Relaxed structures: P42/mnm MgF2(110) on R3c Ag3AsSe3(11-20)

3 cells of MgF2(110) on 1 of Ag3AsSe3(11-20), with [1-1-1] along [1-10-1]; the film is strained by +0.4% and −3.9% in the plane and +1.3% along its normal. The learned potential PET-MAD placed the film on the substrate, for up to three pairs of terminations. DFT then relaxed up to 6 Å on each side of the interface, with the rest of the substrate held and the rest of the film rigid, and the same atoms of each slab alone.

The interface (24 Ag, 8 As, 72 F, 36 Mg and 24 Se atoms), relaxed in r2SCAN+rVV10:
164
Lattice="7.1638 0 0 3.4982 7.9337 0 0 0 56" pbc="T T F"
Se 2.589 0.184 6.823
Se 4.014 4.01 7.396
Ag 4.041 6.663 7.513
Ag 0.713 1.502 7.827
As 3.807 0.775 8.822
Se 8.773 6.748 8.752
Ag 1.893 3.821 8.889
As 5.469 4.712 9.142
Se 6.845 2.76 9.716
Ag 3.541 7.654 10.257
Se 2.557 0.07 10.839
Se 3.93 4.34 10.988
Ag 8.421 5.85 11.178
Ag 1.863 2.37 11.784
Ag 5.138 2.389 12.3
Ag 5.187 5.526 12.821
Se 6.269 0.176 12.89
Se 7.722 4.274 13.077
Ag 7.325 7.743 13.617
Se 3.593 2.936 14.618
As 0.408 0.924 14.805
As 2.157 4.891 14.805
Se 5.342 6.902 14.992
Ag 5.575 3.776 15.992
Se 5.973 0.307 16.532
Se 8.018 4.143 16.719
Ag 3.438 1.56 16.789
Ag 6.887 6.356 17.31
Ag 3.305 6.356 17.976
Ag 7.02 1.56 18.497
Se 4.437 4.143 18.567
Se 2.391 0.307 18.754
Ag 1.994 3.776 19.294
Se 8.924 6.902 20.294
As 3.99 0.924 20.481
As 5.739 4.891 20.481
Se 7.174 2.936 20.668
Ag 3.743 7.743 21.669
Se 4.14 4.274 22.209
Se 2.688 0.176 22.396
Ag 8.769 5.526 22.465
Ag 1.556 2.389 22.986
Ag 5.326 2.399 23.616
Ag 4.807 5.825 24.121
Se 7.529 4.339 24.279
Se 6.161 0.123 24.491
Ag 7.172 7.553 25.024
Se 3.083 2.546 25.707
As 8.959 4.58 26.225
Ag 5.254 3.742 26.269
As 7.482 0.83 26.462
Se 5.184 6.726 26.522
Ag 7.614 6.605 27.698
Ag 4.185 1.556 27.779
Se 7.281 3.902 27.78
Se 6.224 0.141 28.386
F 2.958 1.756 29.976
F 9.034 4.531 30.067
F 7.55 7.031 30.093
F 7.615 2.298 31.149
Mg 2.293 3.09 31.181
F 6.385 4.925 31.209
F 5.144 7.564 31.172
Mg 3.468 0.444 31.278
Mg 7.055 0.448 31.284
F 4.138 3.873 31.268
Mg 8.226 5.718 31.286
F 5.292 1.259 31.359
Mg 5.884 3.085 31.439
Mg 4.622 5.729 31.437
F 10.032 6.538 31.404
F 2.836 1.77 32.609
F 8.79 4.358 32.636
F 7.552 7.037 32.651
F 7.13 0.481 33.293
F 5.903 3.12 33.352
F 4.685 5.741 33.351
F 4.695 0.994 34.604
Mg 2.897 1.777 34.603
Mg 6.492 1.769 34.647
F 3.478 3.635 34.612
Mg 8.842 4.415 34.612
F 9.418 6.281 34.604
Mg 4.039 7.076 34.638
Mg 7.619 7.064 34.621
F 5.828 7.853 34.646
F 8.274 2.557 34.663
Mg 5.268 4.421 34.677
F 7.055 5.204 34.66
F 7.092 0.452 35.95
F 5.87 3.096 35.95
F 4.648 5.741 35.95
F 2.902 1.776 36.617
F 8.844 4.42 36.617
F 7.622 7.065 36.617
Mg 3.512 0.453 37.926
Mg 7.093 0.454 37.926
F 5.302 1.242 37.928
F 7.664 2.31 37.924
Mg 2.29 3.098 37.926
Mg 5.871 3.098 37.926
F 4.08 3.886 37.928
F 6.442 4.954 37.924
Mg 4.649 5.743 37.926
Mg 8.232 5.742 37.926
F 10.022 6.531 37.928
F 5.22 7.599 37.924
F 2.899 1.774 39.234
F 8.841 4.418 39.234
F 7.619 7.063 39.234
F 7.095 0.453 39.902
F 5.873 3.098 39.902
F 4.651 5.743 39.902
F 4.693 0.987 41.209
Mg 2.9 1.776 41.211
Mg 6.483 1.775 41.211
F 8.273 2.564 41.213
F 3.471 3.632 41.209
Mg 5.261 4.42 41.211
Mg 8.842 4.42 41.211
F 7.051 5.208 41.213
F 9.413 6.277 41.209
Mg 4.039 7.064 41.211
Mg 7.62 7.065 41.211
F 5.829 7.853 41.213
F 7.092 0.452 42.519
F 5.87 3.096 42.519
F 4.648 5.741 42.519
F 2.902 1.776 43.187
F 8.844 4.42 43.187
F 7.622 7.065 43.187
Mg 3.51 0.452 44.463
Mg 7.091 0.452 44.55
F 5.297 1.235 44.509
F 7.665 2.312 44.508
Mg 2.288 3.097 44.463
Mg 5.869 3.096 44.55
F 4.075 3.879 44.509
F 6.443 4.957 44.508
Mg 4.647 5.741 44.55
Mg 8.23 5.742 44.463
F 10.017 6.524 44.509
F 5.221 7.602 44.508
F 2.901 1.775 45.783
F 8.843 4.419 45.783
F 7.621 7.064 45.783
F 7.094 0.453 46.536
F 5.872 3.098 46.536
F 4.651 5.742 46.536
Mg 2.899 1.776 47.69
Mg 8.841 4.42 47.69
Mg 7.619 7.065 47.69
F 4.64 0.969 47.918
F 1.159 2.583 47.913
F 3.419 3.613 47.918
F 7.101 5.227 47.913
F 9.36 6.258 47.918
F 5.879 7.872 47.913
Mg 6.481 1.776 47.959
Mg 5.26 4.42 47.959
Mg 4.038 7.065 47.959
F 7.095 0.454 49.148
F 5.873 3.098 49.148
F 4.651 5.743 49.148

The strained slab of P42/mnm MgF2(110) alone (72 F and 36 Mg atoms), relaxed in r2SCAN+rVV10:
108
Lattice="7.1638 0 0 3.4982 7.9337 0 0 0 33.6" pbc="T T F"
F 2.898 1.768 7.222
F 8.84 4.413 7.221
F 7.618 7.058 7.221
Mg 3.507 0.445 8.395
Mg 2.285 3.089 8.394
Mg 8.227 5.734 8.394
F 5.349 1.252 8.461
F 7.607 2.281 8.455
F 4.127 3.897 8.461
F 6.385 4.926 8.455
F 2.905 6.542 8.46
F 5.163 7.57 8.455
Mg 7.089 0.445 8.665
Mg 5.867 3.089 8.665
Mg 4.645 5.734 8.665
F 2.895 1.767 9.831
F 8.836 4.411 9.831
F 7.615 7.055 9.831
F 7.092 0.446 10.581
F 5.87 3.09 10.581
F 4.648 5.735 10.581
Mg 2.898 1.768 11.813
Mg 8.839 4.412 11.813
Mg 7.618 7.057 11.813
F 4.693 0.984 11.856
Mg 6.48 1.767 11.899
F 8.267 2.551 11.859
F 3.471 3.629 11.856
Mg 5.258 4.412 11.899
F 7.045 5.195 11.859
F 9.413 6.273 11.856
Mg 4.036 7.056 11.899
F 5.823 7.84 11.859
F 7.09 0.445 13.18
F 5.868 3.089 13.18
F 4.646 5.734 13.18
F 2.9 1.769 13.848
F 8.841 4.413 13.848
F 7.619 7.058 13.848
Mg 3.51 0.446 15.156
Mg 7.091 0.447 15.156
F 5.299 1.234 15.158
F 7.662 2.303 15.154
Mg 2.288 3.091 15.156
Mg 5.869 3.091 15.156
F 4.077 3.879 15.158
F 6.44 4.947 15.154
Mg 4.647 5.736 15.156
Mg 8.23 5.735 15.156
F 10.019 6.524 15.158
F 5.218 7.592 15.154
F 2.897 1.767 16.465
F 8.839 4.411 16.465
F 7.617 7.056 16.465
F 7.092 0.446 17.132
F 5.87 3.091 17.132
F 4.649 5.736 17.132
F 4.691 0.98 18.439
Mg 2.898 1.769 18.441
Mg 6.481 1.768 18.441
F 8.27 2.557 18.443
F 3.469 3.625 18.439
Mg 5.259 4.413 18.441
Mg 8.84 4.413 18.441
F 7.048 5.201 18.443
F 9.411 6.269 18.439
Mg 4.037 7.057 18.441
Mg 7.618 7.058 18.441
F 5.826 7.846 18.443
F 7.09 0.445 19.749
F 5.868 3.089 19.749
F 4.646 5.734 19.749
F 2.9 1.769 20.417
F 8.841 4.413 20.417
F 7.619 7.058 20.417
Mg 3.508 0.445 21.694
F 5.295 1.228 21.739
F 7.662 2.305 21.738
Mg 2.286 3.09 21.694
F 4.073 3.872 21.739
F 6.441 4.95 21.738
Mg 8.228 5.735 21.694
F 10.015 6.517 21.739
F 5.219 7.595 21.738
Mg 7.089 0.445 21.78
Mg 5.867 3.089 21.78
Mg 4.645 5.734 21.78
F 2.899 1.768 23.013
F 8.841 4.412 23.013
F 7.619 7.057 23.013
F 7.092 0.446 23.766
F 5.87 3.091 23.766
F 4.648 5.735 23.766
Mg 2.897 1.769 24.92
Mg 8.839 4.413 24.92
Mg 7.617 7.058 24.92
F 4.638 0.962 25.148
F 1.157 2.576 25.143
F 3.416 3.606 25.148
F 7.099 5.22 25.143
F 9.358 6.251 25.148
F 5.877 7.865 25.143
Mg 6.479 1.769 25.189
Mg 5.257 4.413 25.189
Mg 4.035 7.058 25.189
F 7.093 0.447 26.378
F 5.871 3.091 26.378
F 4.649 5.736 26.378
